Relaxed crystal structures

CaYCu4Si4 (P4/mmm), relaxed in PBEsol:
{"group": "P4/mmm", "cell": {"a": 3.956, "c": 9.879}, "sites": [["Ca", "1a", 0, 0, 0], ["Y", "1d", 0.5, 0.5, 0.5], ["Cu", "4i", 0, 0.5, 0.2511], ["Si", "2g", 0, 0, 0.3818], ["Si", "2h", 0.5, 0.5, 0.1197]]}
